Relaxed structures from a DFT study of an adlayer of CHC on Ru(10-15)

They can include metastable forms and reference structures, such as a clean host or a free molecule. Learned potentials proposed many of the starting structures, and made any amorphous part.

A slab (C28H14Ru80), relaxed in rev-vdW-DF2 with the first 40 atoms held:
122
Lattice="12.5651 0 0 -1.1695 10.7792 0 0 0 25" pbc="T T F"
Ru 6.883 0.747 6
Ru 6.591 3.442 6
Ru 6.299 6.136 6
Ru 6.006 8.831 6
Ru 0.308 0.034 6.134
Ru 0.016 2.728 6.134
Ru -0.276 5.423 6.134
Ru -0.569 8.118 6.134
Ru 4.544 1.856 6.803
Ru 4.252 4.551 6.803
Ru 3.96 7.246 6.803
Ru 3.667 9.941 6.803
Ru 10.535 1.143 6.937
Ru 10.242 3.838 6.937
Ru 9.95 6.533 6.937
Ru 9.657 9.227 6.937
Ru 2.498 0.271 7.607
Ru 2.205 2.966 7.607
Ru 1.913 5.661 7.607
Ru 1.621 8.355 7.607
Ru 8.196 2.252 7.741
Ru 7.903 4.947 7.741
Ru 7.611 7.642 7.741
Ru 7.318 10.337 7.741
Ru 0.159 1.381 8.411
Ru -0.134 4.075 8.411
Ru -0.426 6.77 8.411
Ru -0.718 9.465 8.411
Ru 6.149 0.667 8.544
Ru 5.857 3.362 8.544
Ru 5.564 6.057 8.544
Ru 5.272 8.752 8.544
Ru 10.385 2.49 9.214
Ru 10.092 5.185 9.214
Ru 9.8 7.88 9.214
Ru 9.508 10.574 9.214
Ru 3.81 1.777 9.348
Ru 3.518 4.471 9.348
Ru 3.225 7.166 9.348
Ru 2.933 9.861 9.348
Ru 8.319 0.913 9.995
Ru 8.024 3.594 9.993
Ru 7.745 6.296 9.954
Ru 7.445 8.977 9.955
Ru 1.761 0.186 10.142
Ru 1.468 2.891 10.143
Ru 1.179 5.576 10.13
Ru 0.887 8.281 10.131
Ru 5.674 4.688 10.806
Ru 5.088 10.109 10.811
Ru 5.987 2.012 10.864
Ru 11.674 3.997 10.936
Ru 11.381 6.687 10.923
Ru 5.39 7.41 10.855
Ru 11.087 9.38 10.932
Ru 11.963 1.297 11.031
Ru 3.994 0.428 11.613
Ru 3.702 3.133 11.614
Ru 3.422 5.816 11.585
Ru 3.127 8.529 11.585
Ru 9.649 2.409 11.734
Ru 9.387 5.087 11.706
Ru 9.085 7.815 11.695
Ru 8.771 10.5 11.709
Ru 1.63 1.539 12.452
Ru 1.335 4.226 12.536
Ru 1.048 6.931 12.503
Ru 0.743 9.633 12.536
Ru 7.006 6.233 12.562
Ru 6.751 8.89 12.586
Ru 7.35 3.533 12.75
Ru 7.67 0.824 12.771
C 8.914 6.431 13.142
C 9.295 3.748 13.246
C 8.676 9.104 13.199
C 9.638 1.035 13.265
C 2.436 5.731 13.344
C 2.144 8.404 13.343
C 2.979 0.355 13.389
C 2.694 2.984 13.39
Ru 10.843 10.73 13.444
Ru 11.744 2.619 13.452
Ru 5.135 1.921 13.629
Ru 4.777 4.64 13.563
Ru 11.419 5.36 13.598
Ru 11.123 7.992 13.596
Ru 4.211 9.968 13.56
Ru 4.753 7.331 13.688
C 6.661 4.864 14.027
C 6.099 10.156 14.04
C 7.107 2.138 14.214
C 9.774 6.512 14.245
C 0.189 6.84 14.229
C 10.57 1.149 14.322
C 10.207 3.819 14.311
C 0.356 4.063 14.318
C 9.574 9.225 14.278
C -0.259 9.581 14.313
C 3.939 0.413 14.428
C 3.64 3.131 14.433
C 3.356 5.873 14.394
C 3.078 8.464 14.389
C 6.314 6.09 14.604
C 6.004 8.885 14.616
C 0.156 3.064 15.176
C -0.677 10.512 15.168
C 6.279 2.062 15.264
H 9.429 6.468 15.285
C -0.628 6.749 15.258
H 9.279 9.296 15.332
H 10.309 1.119 15.387
H 9.94 3.693 15.367
H 3.683 0.329 15.496
H 3.369 3.156 15.499
H 3.075 5.816 15.457
H 6.723 6.473 15.548
H 2.793 8.463 15.453
H 6.466 8.598 15.569
H 0.551 0.069 16.2
H 0.275 2.765 16.215
H 11.819 6.737 16.336
H 6.266 2.08 16.353

A slab (C28H14Ru80), relaxed in rev-vdW-DF2 with the first 40 atoms held:
122
Lattice="12.5651 0 0 -1.1695 10.7792 0 0 0 25" pbc="T T F"
Ru 6.883 0.747 6
Ru 6.591 3.442 6
Ru 6.299 6.136 6
Ru 6.006 8.831 6
Ru 0.308 0.034 6.134
Ru 0.016 2.728 6.134
Ru -0.276 5.423 6.134
Ru -0.569 8.118 6.134
Ru 4.544 1.856 6.803
Ru 4.252 4.551 6.803
Ru 3.96 7.246 6.803
Ru 3.667 9.941 6.803
Ru 10.535 1.143 6.937
Ru 10.242 3.838 6.937
Ru 9.95 6.533 6.937
Ru 9.657 9.227 6.937
Ru 2.498 0.271 7.607
Ru 2.205 2.966 7.607
Ru 1.913 5.661 7.607
Ru 1.621 8.355 7.607
Ru 8.196 2.252 7.741
Ru 7.903 4.947 7.741
Ru 7.611 7.642 7.741
Ru 7.318 10.337 7.741
Ru 0.159 1.381 8.411
Ru -0.134 4.075 8.411
Ru -0.426 6.77 8.411
Ru -0.718 9.465 8.411
Ru 6.149 0.667 8.544
Ru 5.857 3.362 8.544
Ru 5.564 6.057 8.544
Ru 5.272 8.752 8.544
Ru 10.385 2.49 9.214
Ru 10.092 5.185 9.214
Ru 9.8 7.88 9.214
Ru 9.508 10.574 9.214
Ru 3.81 1.777 9.348
Ru 3.518 4.471 9.348
Ru 3.225 7.166 9.348
Ru 2.933 9.861 9.348
Ru 7.744 6.292 9.942
Ru 8.319 0.901 10.001
Ru 8.026 3.602 9.961
Ru 7.444 8.979 9.961
Ru 1.764 0.184 10.143
Ru 1.463 2.892 10.134
Ru 1.187 5.577 10.131
Ru 0.889 8.282 10.134
Ru 5.966 2.015 10.825
Ru 5.696 4.691 10.819
Ru 5.401 7.416 10.822
Ru 5.095 10.094 10.822
Ru 11.657 3.991 10.931
Ru 11.382 6.687 10.925
Ru 11.082 9.38 10.937
Ru 11.952 1.296 11.037
Ru 4 0.431 11.63
Ru 3.701 3.13 11.602
Ru 3.452 5.824 11.601
Ru 3.133 8.522 11.605
Ru 9.632 2.401 11.718
Ru 9.366 5.097 11.699
Ru 9.075 7.806 11.698
Ru 8.756 10.495 11.718
Ru 1.624 1.543 12.45
Ru 1.309 4.218 12.507
Ru 1.049 6.934 12.505
Ru 0.748 9.632 12.541
Ru 7.3 3.545 12.608
Ru 7.003 6.21 12.62
Ru 6.723 8.878 12.604
Ru 7.644 0.826 12.819
C 9.239 3.747 13.2
C 8.891 6.417 13.159
C 8.659 9.097 13.198
C 9.613 1.039 13.276
C 2.42 5.692 13.303
C 2.957 0.359 13.399
Ru 11.712 2.618 13.44
C 2.683 3.021 13.371
C 2.154 8.403 13.373
Ru 10.834 10.729 13.444
Ru 5.072 1.952 13.574
Ru 11.4 5.356 13.586
Ru 11.117 7.989 13.589
Ru 4.188 9.976 13.584
Ru 4.959 4.638 13.8
Ru 4.677 7.317 13.808
C 6.957 2.16 14.08
C 6.074 10.149 14.075
C 9.77 6.512 14.246
C 0.182 6.83 14.225
C 10.556 1.142 14.324
C 10.15 3.821 14.273
C 0.332 4.058 14.295
C 9.565 9.22 14.273
C -0.266 9.578 14.311
C 3.931 0.447 14.427
C 3.602 3.132 14.438
C 3.297 5.803 14.383
C 6.342 6.136 14.409
C 3.037 8.492 14.465
C 6.622 3.388 14.633
C 6.043 8.873 14.627
C 0.127 3.066 15.16
C -0.688 10.503 15.171
H 9.884 3.692 15.329
H 9.425 6.474 15.287
C -0.639 6.746 15.251
H 9.275 9.288 15.329
H 10.303 1.115 15.39
H 2.945 5.771 15.424
C 5.449 6.042 15.399
H 3.669 0.413 15.498
H 3.308 3.009 15.491
H 2.701 8.556 15.51
H 6.997 3.799 15.577
H 6.523 8.559 15.561
H 0.535 0.048 16.207
H 0.259 2.765 16.196
H 11.8 6.731 16.328
H 5.31 6.02 16.477

A slab (C28H14Ru80), relaxed in rev-vdW-DF2 with the first 40 atoms held:
122
Lattice="12.5651 0 0 -1.1695 10.7792 0 0 0 25" pbc="T T F"
Ru 6.883 0.747 6
Ru 6.591 3.442 6
Ru 6.299 6.136 6
Ru 6.006 8.831 6
Ru 0.308 0.034 6.134
Ru 0.016 2.728 6.134
Ru -0.276 5.423 6.134
Ru -0.569 8.118 6.134
Ru 4.544 1.856 6.803
Ru 4.252 4.551 6.803
Ru 3.96 7.246 6.803
Ru 3.667 9.941 6.803
Ru 10.535 1.143 6.937
Ru 10.242 3.838 6.937
Ru 9.95 6.533 6.937
Ru 9.657 9.227 6.937
Ru 2.498 0.271 7.607
Ru 2.205 2.966 7.607
Ru 1.913 5.661 7.607
Ru 1.621 8.355 7.607
Ru 8.196 2.252 7.741
Ru 7.903 4.947 7.741
Ru 7.611 7.642 7.741
Ru 7.318 10.337 7.741
Ru 0.159 1.381 8.411
Ru -0.134 4.075 8.411
Ru -0.426 6.77 8.411
Ru -0.718 9.465 8.411
Ru 6.149 0.667 8.544
Ru 5.857 3.362 8.544
Ru 5.564 6.057 8.544
Ru 5.272 8.752 8.544
Ru 10.385 2.49 9.214
Ru 10.092 5.185 9.214
Ru 9.8 7.88 9.214
Ru 9.508 10.574 9.214
Ru 3.81 1.777 9.348
Ru 3.518 4.471 9.348
Ru 3.225 7.166 9.348
Ru 2.933 9.861 9.348
Ru 7.733 6.289 9.935
Ru 8.314 0.909 9.997
Ru 8.027 3.599 9.959
Ru 7.435 8.975 9.951
Ru 1.763 0.177 10.147
Ru 1.468 2.888 10.142
Ru 1.19 5.57 10.126
Ru 0.879 8.303 10.161
Ru 5.969 2.01 10.83
Ru 5.699 4.699 10.826
Ru 5.396 7.411 10.833
Ru 5.097 10.092 10.828
Ru 11.665 3.994 10.928
Ru 11.379 6.688 10.927
Ru 11.97 1.304 11.005
Ru 11.097 9.383 10.967
Ru 4.013 0.427 11.63
Ru 3.708 3.13 11.601
Ru 3.444 5.825 11.605
Ru 3.121 8.526 11.62
Ru 9.646 2.397 11.714
Ru 9.359 5.102 11.692
Ru 9.049 7.788 11.689
Ru 8.723 10.491 11.677
Ru 1.648 1.547 12.462
Ru 1.329 4.222 12.507
Ru 1.046 6.933 12.479
Ru 7.324 3.548 12.604
Ru 7.064 6.213 12.642
Ru 6.745 8.876 12.606
Ru 0.724 9.643 12.726
Ru 7.668 0.825 12.817
C 9.267 3.748 13.186
C 8.967 6.404 13.211
C 8.691 9.11 13.181
C 9.655 1.026 13.258
C 2.403 5.713 13.316
Ru 10.865 10.722 13.309
C 3.048 0.381 13.408
Ru 11.76 2.595 13.425
C 2.705 3.024 13.377
Ru 11.108 7.995 13.444
C 2.165 8.364 13.406
Ru 11.477 5.313 13.468
Ru 5.119 1.973 13.56
Ru 4.227 9.967 13.575
Ru 4.969 4.647 13.78
Ru 4.699 7.31 13.792
C 7.008 2.163 14.08
C 6.112 10.153 14.078
C 10.209 3.82 14.23
C 0.026 6.791 14.222
C 9.645 9.24 14.215
C 10.613 1.111 14.294
C 0.347 4.085 14.314
C 9.908 6.489 14.256
C 4.01 0.469 14.444
C 3.635 3.141 14.434
C 3.311 5.809 14.375
C 6.366 6.131 14.408
C 3.082 8.475 14.471
C 6.629 3.37 14.64
C 6.052 8.882 14.633
C -0.068 9.081 14.649
C -0.283 10.432 14.715
C 0.173 3.049 15.137
C -0.154 7.796 15.221
H 9.975 3.726 15.297
H 9.649 6.503 15.324
H 9.414 9.262 15.289
H 1.423 0.345 15.37
H 10.374 1.052 15.363
H 2.976 5.777 15.422
C 5.461 6.039 15.387
H 3.766 0.439 15.518
H 3.358 3.02 15.492
H 2.784 8.548 15.527
H 6.967 3.785 15.595
H 6.509 8.561 15.575
H 0.305 2.738 16.172
H -0.569 7.618 16.218
H 5.308 6.016 16.462

A slab (C28H14Ru80), relaxed in rev-vdW-DF2 with the first 40 atoms held:
122
Lattice="12.5651 0 0 -1.1695 10.7792 0 0 0 25" pbc="T T F"
Ru 6.883 0.747 6
Ru 6.591 3.442 6
Ru 6.299 6.136 6
Ru 6.006 8.831 6
Ru 0.308 0.034 6.134
Ru 0.016 2.728 6.134
Ru -0.276 5.423 6.134
Ru -0.569 8.118 6.134
Ru 4.544 1.856 6.803
Ru 4.252 4.551 6.803
Ru 3.96 7.246 6.803
Ru 3.667 9.941 6.803
Ru 10.535 1.143 6.937
Ru 10.242 3.838 6.937
Ru 9.95 6.533 6.937
Ru 9.657 9.227 6.937
Ru 2.498 0.271 7.607
Ru 2.205 2.966 7.607
Ru 1.913 5.661 7.607
Ru 1.621 8.355 7.607
Ru 8.196 2.252 7.741
Ru 7.903 4.947 7.741
Ru 7.611 7.642 7.741
Ru 7.318 10.337 7.741
Ru 0.159 1.381 8.411
Ru -0.134 4.075 8.411
Ru -0.426 6.77 8.411
Ru -0.718 9.465 8.411
Ru 6.149 0.667 8.544
Ru 5.857 3.362 8.544
Ru 5.564 6.057 8.544
Ru 5.272 8.752 8.544
Ru 10.385 2.49 9.214
Ru 10.092 5.185 9.214
Ru 9.8 7.88 9.214
Ru 9.508 10.574 9.214
Ru 3.81 1.777 9.348
Ru 3.518 4.471 9.348
Ru 3.225 7.166 9.348
Ru 2.933 9.861 9.348
Ru 8.313 0.911 10.012
Ru 8.017 3.592 10.01
Ru 7.743 6.295 9.955
Ru 7.444 8.978 9.957
Ru 1.759 0.181 10.131
Ru 1.462 2.894 10.132
Ru 1.182 5.581 10.123
Ru 0.888 8.279 10.126
Ru 5.676 4.682 10.81
Ru 5.089 10.111 10.812
Ru 5.996 2.013 10.897
Ru 11.672 3.995 10.931
Ru 11.377 6.685 10.923
Ru 5.395 7.41 10.851
Ru 11.082 9.38 10.927
Ru 11.962 1.299 11.025
Ru 3.986 0.41 11.596
Ru 3.688 3.148 11.596
Ru 3.429 5.819 11.584
Ru 3.134 8.529 11.584
Ru 9.669 2.413 11.735
Ru 9.379 5.085 11.706
Ru 9.082 7.814 11.695
Ru 8.767 10.499 11.713
Ru 1.624 1.538 12.433
Ru 1.332 4.238 12.515
Ru 1.055 6.935 12.493
Ru 0.739 9.623 12.518
Ru 7 6.227 12.57
Ru 6.747 8.89 12.594
Ru 7.705 0.859 12.907
Ru 7.387 3.498 12.894
C 8.911 6.432 13.141
C 9.355 3.773 13.247
C 8.677 9.1 13.2
C 9.705 1.025 13.264
C 2.44 5.736 13.335
C 2.15 8.403 13.335
C 2.954 0.339 13.377
Ru 11.777 2.625 13.447
C 2.666 2.994 13.376
Ru 10.865 10.722 13.427
Ru 4.98 1.902 13.584
Ru 4.761 4.624 13.576
Ru 11.446 5.381 13.572
Ru 11.129 7.995 13.592
Ru 4.194 9.977 13.575
Ru 4.761 7.331 13.707
C 6.637 4.892 14.061
C 6.087 10.121 14.069
C 9.784 6.513 14.234
C 0.204 6.853 14.223
C 10.636 1.147 14.323
C 10.276 3.85 14.305
C 0.373 4.081 14.31
C 9.583 9.226 14.273
C -0.247 9.573 14.307
C 3.885 0.386 14.438
C 3.582 3.143 14.441
C 3.353 5.874 14.395
C 3.075 8.462 14.391
C 6.509 2.067 14.538
C 7.834 2.211 14.53
C 6.32 6.127 14.626
C 6.012 8.851 14.639
C 0.194 3.085 15.173
C -0.616 6.754 15.249
C -0.654 10.51 15.157
H 8.595 2.3 15.297
H 9.45 6.456 15.277
H 9.294 9.31 15.329
H 10.392 1.099 15.391
H 10.036 3.765 15.371
H 3.611 0.317 15.501
H 3.296 3.148 15.502
H 3.062 5.811 15.455
H 2.78 8.46 15.452
H 6.763 6.516 15.552
H 6.502 8.567 15.58
H 0.571 0.08 16.185
H 0.305 2.792 16.214
H 11.827 6.728 16.327

A slab (C30H15Ru80), relaxed in rev-vdW-DF2 with the first 40 atoms held:
125
Lattice="12.5651 0 0 -1.1695 10.7792 0 0 0 25" pbc="T T F"
Ru 6.883 0.747 6
Ru 6.591 3.442 6
Ru 6.299 6.136 6
Ru 6.006 8.831 6
Ru 0.308 0.034 6.134
Ru 0.016 2.728 6.134
Ru -0.276 5.423 6.134
Ru -0.569 8.118 6.134
Ru 4.544 1.856 6.803
Ru 4.252 4.551 6.803
Ru 3.96 7.246 6.803
Ru 3.667 9.941 6.803
Ru 10.535 1.143 6.937
Ru 10.242 3.838 6.937
Ru 9.95 6.533 6.937
Ru 9.657 9.227 6.937
Ru 2.498 0.271 7.607
Ru 2.205 2.966 7.607
Ru 1.913 5.661 7.607
Ru 1.621 8.355 7.607
Ru 8.196 2.252 7.741
Ru 7.903 4.947 7.741
Ru 7.611 7.642 7.741
Ru 7.318 10.337 7.741
Ru 0.159 1.381 8.411
Ru -0.134 4.075 8.411
Ru -0.426 6.77 8.411
Ru -0.718 9.465 8.411
Ru 6.149 0.667 8.544
Ru 5.857 3.362 8.544
Ru 5.564 6.057 8.544
Ru 5.272 8.752 8.544
Ru 10.385 2.49 9.214
Ru 10.092 5.185 9.214
Ru 9.8 7.88 9.214
Ru 9.508 10.574 9.214
Ru 3.81 1.777 9.348
Ru 3.518 4.471 9.348
Ru 3.225 7.166 9.348
Ru 2.933 9.861 9.348
Ru 8.319 0.912 9.991
Ru 8.024 3.594 9.99
Ru 7.743 6.293 9.956
Ru 7.446 8.978 9.954
Ru 1.758 0.181 10.143
Ru 1.464 2.895 10.144
Ru 1.185 5.576 10.133
Ru 0.893 8.281 10.134
Ru 5.674 4.699 10.808
Ru 5.402 7.41 10.802
Ru 5.091 10.099 10.813
Ru 5.983 2.011 10.859
Ru 11.669 3.995 10.941
Ru 11.382 6.687 10.93
Ru 11.082 9.38 10.935
Ru 11.952 1.297 11.031
Ru 4.001 0.43 11.609
Ru 3.707 3.129 11.609
Ru 3.45 5.83 11.587
Ru 3.159 8.519 11.587
Ru 9.636 2.407 11.739
Ru 9.369 5.088 11.708
Ru 9.08 7.812 11.692
Ru 8.753 10.495 11.714
Ru 1.618 1.537 12.441
Ru 1.342 4.236 12.533
Ru 1.075 6.933 12.505
Ru 0.754 9.623 12.534
Ru 6.964 6.242 12.591
Ru 6.715 8.875 12.608
Ru 7.331 3.534 12.748
Ru 7.651 0.818 12.769
C 8.896 6.435 13.135
C 8.665 9.094 13.189
C 9.619 1.028 13.271
C 9.274 3.75 13.25
C 2.473 5.735 13.35
C 2.181 8.405 13.349
C 2.964 0.361 13.378
Ru 11.738 2.617 13.447
C 2.68 2.973 13.379
Ru 10.839 10.729 13.437
Ru 5.13 1.921 13.623
Ru 4.751 4.625 13.578
Ru 11.423 5.359 13.581
Ru 11.13 7.989 13.578
Ru 4.184 9.975 13.575
C 6.622 4.845 14.06
Ru 4.839 7.34 14.131
C 6.058 10.16 14.073
C 7.104 2.137 14.21
C 9.776 6.512 14.225
C 0.197 6.838 14.22
C 10.563 1.145 14.318
C 10.201 3.824 14.303
C 0.355 4.061 14.308
C 9.573 9.216 14.261
C -0.257 9.579 14.302
C 3.919 0.426 14.422
C 3.621 3.111 14.427
C 3.336 5.821 14.456
C 3.048 8.509 14.451
C 6.583 6.109 14.644
C 6.287 8.915 14.653
C 0.155 3.066 15.169
C -0.624 6.744 15.245
C -0.686 10.497 15.166
C 6.273 2.056 15.259
H 9.448 6.468 15.271
H 9.289 9.283 15.319
H 10.311 1.117 15.386
H 9.947 3.706 15.363
H 3.658 0.349 15.488
H 3.347 3.129 15.492
H 2.994 5.658 15.487
H 7.152 6.449 15.516
H 2.683 8.6 15.483
H 6.911 8.701 15.527
C 4.777 7.335 16.128
H 0.533 0.037 16.204
H 0.285 2.762 16.204
H 6.251 2.067 16.347
H 11.818 6.731 16.322
C 4.737 7.33 17.35
H 4.687 7.328 18.419

A slab (C30H15Ru80), relaxed in rev-vdW-DF2 with the first 40 atoms held:
125
Lattice="12.5651 0 0 -1.1695 10.7792 0 0 0 25" pbc="T T F"
Ru 6.883 0.747 6
Ru 6.591 3.442 6
Ru 6.299 6.136 6
Ru 6.006 8.831 6
Ru 0.308 0.034 6.134
Ru 0.016 2.728 6.134
Ru -0.276 5.423 6.134
Ru -0.569 8.118 6.134
Ru 4.544 1.856 6.803
Ru 4.252 4.551 6.803
Ru 3.96 7.246 6.803
Ru 3.667 9.941 6.803
Ru 10.535 1.143 6.937
Ru 10.242 3.838 6.937
Ru 9.95 6.533 6.937
Ru 9.657 9.227 6.937
Ru 2.498 0.271 7.607
Ru 2.205 2.966 7.607
Ru 1.913 5.661 7.607
Ru 1.621 8.355 7.607
Ru 8.196 2.252 7.741
Ru 7.903 4.947 7.741
Ru 7.611 7.642 7.741
Ru 7.318 10.337 7.741
Ru 0.159 1.381 8.411
Ru -0.134 4.075 8.411
Ru -0.426 6.77 8.411
Ru -0.718 9.465 8.411
Ru 6.149 0.667 8.544
Ru 5.857 3.362 8.544
Ru 5.564 6.057 8.544
Ru 5.272 8.752 8.544
Ru 10.385 2.49 9.214
Ru 10.092 5.185 9.214
Ru 9.8 7.88 9.214
Ru 9.508 10.574 9.214
Ru 3.81 1.777 9.348
Ru 3.518 4.471 9.348
Ru 3.225 7.166 9.348
Ru 2.933 9.861 9.348
Ru 8.322 0.914 10.003
Ru 8.026 3.595 9.991
Ru 7.747 6.297 9.961
Ru 7.447 8.975 9.956
Ru 1.761 0.188 10.14
Ru 1.464 2.893 10.145
Ru 1.18 5.583 10.137
Ru 0.894 8.281 10.14
Ru 5.672 4.707 10.809
Ru 5.403 7.397 10.793
Ru 5.091 10.105 10.807
Ru 5.984 2.012 10.859
Ru 11.666 3.994 10.94
Ru 11.385 6.677 10.921
Ru 11.083 9.387 10.924
Ru 11.957 1.29 11.035
Ru 4.014 0.44 11.604
Ru 3.702 3.131 11.613
Ru 3.442 5.836 11.59
Ru 3.168 8.519 11.585
Ru 9.638 2.406 11.738
Ru 9.372 5.091 11.718
Ru 9.099 7.795 11.713
Ru 8.744 10.498 11.699
Ru 1.62 1.547 12.447
Ru 1.336 4.241 12.529
Ru 1.053 6.941 12.532
Ru 0.778 9.639 12.526
Ru 6.965 6.243 12.598
Ru 6.67 8.869 12.596
Ru 7.334 3.536 12.75
Ru 7.645 0.819 12.77
C 8.897 6.429 13.168
C 8.594 9.088 13.153
C 9.605 1.028 13.261
C 9.28 3.745 13.254
C 2.194 8.399 13.339
C 2.991 0.396 13.368
Ru 11.752 2.584 13.43
C 2.676 2.985 13.384
C 2.461 5.736 13.351
Ru 10.801 10.653 13.433
Ru 5.131 1.93 13.627
Ru 4.75 4.632 13.576
Ru 11.411 5.369 13.595
Ru 4.177 9.98 13.578
Ru 11.06 8.021 13.757
C 6.621 4.842 14.062
Ru 4.826 7.341 14.134
C 6.05 10.163 14.073
C 7.106 2.14 14.213
C -0.106 9.646 14.225
C 10.565 1.119 14.297
C 10.214 3.801 14.3
C 0.338 4.048 14.303
C 9.74 6.48 14.292
C 0.202 6.829 14.254
C 9.439 9.237 14.266
C 3.923 0.441 14.43
C 3.623 3.124 14.428
C 3.327 5.82 14.455
C 3.044 8.513 14.453
C 6.566 6.103 14.65
C 6.268 8.914 14.65
C 0.182 3.027 15.146
C -0.967 9.68 15.215
C 6.274 2.063 15.261
H 9.395 6.342 15.323
C -0.634 6.665 15.265
H 9.079 9.348 15.295
H 10.316 1.087 15.366
H 9.969 3.668 15.361
H 3.645 0.368 15.492
H 3.354 3.143 15.495
H 2.988 5.653 15.486
H 7.121 6.442 15.532
H 2.666 8.604 15.48
H 6.895 8.694 15.52
C 4.763 7.337 16.131
H 0.367 2.687 16.162
H 6.253 2.072 16.35
H 11.805 6.638 16.343
H 11.433 9.69 16.286
C 4.725 7.332 17.353
H 4.676 7.327 18.422

A slab (C30H15Ru80), relaxed in rev-vdW-DF2 with the first 40 atoms held:
125
Lattice="12.5651 0 0 -1.1695 10.7792 0 0 0 25" pbc="T T F"
Ru 6.883 0.747 6
Ru 6.591 3.442 6
Ru 6.299 6.136 6
Ru 6.006 8.831 6
Ru 0.308 0.034 6.134
Ru 0.016 2.728 6.134
Ru -0.276 5.423 6.134
Ru -0.569 8.118 6.134
Ru 4.544 1.856 6.803
Ru 4.252 4.551 6.803
Ru 3.96 7.246 6.803
Ru 3.667 9.941 6.803
Ru 10.535 1.143 6.937
Ru 10.242 3.838 6.937
Ru 9.95 6.533 6.937
Ru 9.657 9.227 6.937
Ru 2.498 0.271 7.607
Ru 2.205 2.966 7.607
Ru 1.913 5.661 7.607
Ru 1.621 8.355 7.607
Ru 8.196 2.252 7.741
Ru 7.903 4.947 7.741
Ru 7.611 7.642 7.741
Ru 7.318 10.337 7.741
Ru 0.159 1.381 8.411
Ru -0.134 4.075 8.411
Ru -0.426 6.77 8.411
Ru -0.718 9.465 8.411
Ru 6.149 0.667 8.544
Ru 5.857 3.362 8.544
Ru 5.564 6.057 8.544
Ru 5.272 8.752 8.544
Ru 10.385 2.49 9.214
Ru 10.092 5.185 9.214
Ru 9.8 7.88 9.214
Ru 9.508 10.574 9.214
Ru 3.81 1.777 9.348
Ru 3.518 4.471 9.348
Ru 3.225 7.166 9.348
Ru 2.933 9.861 9.348
Ru 8.319 0.912 9.991
Ru 8.024 3.595 9.99
Ru 7.743 6.293 9.956
Ru 7.446 8.978 9.954
Ru 1.758 0.182 10.142
Ru 1.464 2.895 10.144
Ru 1.185 5.576 10.133
Ru 0.893 8.281 10.134
Ru 5.674 4.699 10.808
Ru 5.401 7.41 10.802
Ru 5.091 10.099 10.813
Ru 5.983 2.011 10.859
Ru 11.669 3.995 10.941
Ru 11.382 6.687 10.93
Ru 11.082 9.38 10.935
Ru 11.952 1.297 11.031
Ru 4.001 0.431 11.609
Ru 3.707 3.13 11.61
Ru 3.45 5.831 11.587
Ru 3.159 8.519 11.587
Ru 9.637 2.408 11.739
Ru 9.369 5.088 11.708
Ru 9.08 7.812 11.692
Ru 8.753 10.495 11.714
Ru 1.618 1.538 12.441
Ru 1.342 4.237 12.533
Ru 1.075 6.934 12.505
Ru 0.754 9.624 12.533
Ru 6.964 6.243 12.591
Ru 6.716 8.875 12.608
Ru 7.331 3.534 12.748
Ru 7.651 0.818 12.769
C 8.896 6.435 13.136
C 8.666 9.095 13.189
C 9.619 1.029 13.27
C 9.274 3.75 13.25
C 2.181 8.405 13.349
C 2.964 0.362 13.377
Ru 11.738 2.619 13.447
C 2.68 2.974 13.379
C 2.473 5.735 13.35
Ru 10.839 10.731 13.436
Ru 5.13 1.921 13.622
Ru 4.751 4.626 13.578
Ru 11.423 5.361 13.581
Ru 11.13 7.991 13.579
Ru 4.184 9.975 13.574
C 6.622 4.846 14.06
Ru 4.84 7.341 14.131
C 6.058 10.161 14.073
C 7.105 2.138 14.211
C 9.775 6.514 14.225
C 0.197 6.84 14.22
C 10.563 1.147 14.318
C 10.201 3.826 14.302
C 0.356 4.064 14.309
C 9.574 9.218 14.262
C -0.257 9.582 14.302
C 3.919 0.427 14.421
C 3.622 3.112 14.427
C 3.336 5.822 14.456
C 3.049 8.51 14.451
C 6.584 6.109 14.644
C 6.288 8.916 14.653
C 0.147 3.074 15.174
C -0.624 6.749 15.245
C -0.678 10.509 15.159
C 6.273 2.056 15.259
H 9.448 6.469 15.271
H 9.29 9.287 15.32
H 10.311 1.118 15.385
H 9.946 3.709 15.363
H 3.658 0.349 15.487
H 3.349 3.129 15.492
H 2.995 5.659 15.487
H 7.153 6.449 15.516
H 2.683 8.6 15.482
H 6.911 8.703 15.528
C 4.778 7.336 16.128
H 0.558 0.068 16.19
H 0.261 2.782 16.215
H 6.251 2.065 16.347
H 11.817 6.736 16.322
C 4.738 7.334 17.35
H 4.691 7.33 18.419
